Relaxed crystal structures

Na2PdCl6 (P21/c), relaxed in r2SCAN+rVV10:
{"group": "P2_1/n", "cell": {"a": 6.428, "b": 6.722, "c": 9.253, "beta": 91.06}, "sites": [["Na", "4e", 0.5284, 0.9129, 0.2425], ["Pd", "2a", 0, 0, 0], ["Cl", "4e", 0.1066, 0.0176, 0.2415], ["Cl", "4e", 0.7063, 0.1882, 0.0529], ["Cl", "4e", 0.1809, 0.2923, 0.952]]}

MgPdCl6 (R3), relaxed in r2SCAN+rVV10:
{"group": "R3", "cell": {"a": 6.108, "c": 17.148}, "sites": [["Pd", "3a", 0, 0, 0], ["Mg", "3a", 0, 0, 0.3317], ["Cl", "9b", 0.3042, 0.3163, 0.0791], ["Cl", "9b", 0.0033, 0.3121, 0.9208]]}

ZnPdCl6 (R3), relaxed in r2SCAN+rVV10:
{"group": "R3", "cell": {"a": 6.054, "c": 17.076}, "sites": [["Pd", "3a", 0, 0, 0], ["Zn", "3a", 0, 0, 0.3318], ["Cl", "9b", 0.3065, 0.3205, 0.0788], ["Cl", "9b", 0.0067, 0.3168, 0.921]]}

ZnCl2 (R-3m), relaxed in r2SCAN+rVV10:
{"group": "R-3m", "cell": {"a": 3.535, "c": 17.42}, "sites": [["Zn", "3a", 0, 0, 0], ["Cl", "6c", 0, 0, 0.2551]]}

CaPdCl6 (R3), relaxed in r2SCAN+rVV10:
{"group": "R3", "cell": {"a": 6.504, "c": 16.514}, "sites": [["Pd", "3a", 0, 0, 0], ["Ca", "3a", 0, 0, 0.3155], ["Cl", "9b", 0.2744, 0.3053, 0.0825], ["Cl", "9b", -0.0394, 0.2695, 0.9172]]}

CaPdCl6 (P-31c), relaxed in r2SCAN+rVV10:
{"group": "P-31c", "cell": {"a": 6.479, "c": 11.346}, "sites": [["Pd", "2c", "1/3", "2/3", 0.25], ["Ca", "2d", "2/3", "1/3", 0.25], ["Cl", "12i", 0.6289, 0.9533, 0.3713]]}

BaPdCl6 (C2/c), relaxed in r2SCAN+rVV10:
{"group": "C2/c", "cell": {"a": 9.536, "b": 8.686, "c": 10.263, "beta": 90.86}, "sites": [["Pd", "4c", 0.25, 0.25, 0], ["Ba", "4e", 0, -0.0277, 0.25], ["Cl", "8f", 0.2043, 0.271, 0.2221], ["Cl", "8f", 0.1989, -0.012, 0.0027], ["Cl", "8f", 0.4839, 0.196, 0.0497]]}

CaPdCl6 (R-3), relaxed in r2SCAN+rVV10:
{"group": "R-3", "cell": {"a": 6.163, "c": 17.278}, "sites": [["Pd", "3a", 0, 0, 0], ["Ca", "3b", 0, 0, 0.5], ["Cl", "18f", 0.3255, 0.2906, 0.0773]]}

SrPdCl6 (C2/c), relaxed in r2SCAN+rVV10:
{"group": "C2/c", "cell": {"a": 9.303, "b": 8.382, "c": 10.095, "beta": 91.95}, "sites": [["Pd", "4c", 0.25, 0.25, 0], ["Sr", "4e", 0, -0.0326, 0.25], ["Cl", "8f", 0.1896, 0.2761, 0.221], ["Cl", "8f", 0.1865, -0.0182, 0.0018], ["Cl", "8f", 0.483, 0.1849, 0.0714]]}

CdPdCl6 (R3), relaxed in r2SCAN:
{"group": "R3", "cell": {"a": 6.401, "c": 17.628}, "sites": [["Pd", "3a", 0, 0, 0], ["Cd", "3a", 0, 0, 0.3305], ["Cl", "9b", 0.2911, 0.2996, 0.0774], ["Cl", "9b", -0.0033, 0.2941, 0.9224]]}

CdPdCl6 (P-31c), relaxed in r2SCAN+rVV10:
{"group": "P-31c", "cell": {"a": 6.314, "c": 11.384}, "sites": [["Pd", "2c", "1/3", "2/3", 0.25], ["Cd", "2d", "2/3", "1/3", 0.25], ["Cl", "12i", 0.6343, 0.9637, 0.3699]]}

CdPdCl6 (C2), relaxed in r2SCAN+rVV10:
{"group": "C2", "cell": {"a": 6.358, "b": 10.897, "c": 6.061, "beta": 110.12}, "sites": [["Pd", "2a", 0, 0.1667, 0], ["Cd", "2a", 0, 0.833, 0], ["Cl", "4c", 0.2258, 0.0173, 0.2446], ["Cl", "4c", 0.2248, 0.3173, 0.2417], ["Cl", "4c", 0.7764, 0.1646, 0.2336]]}
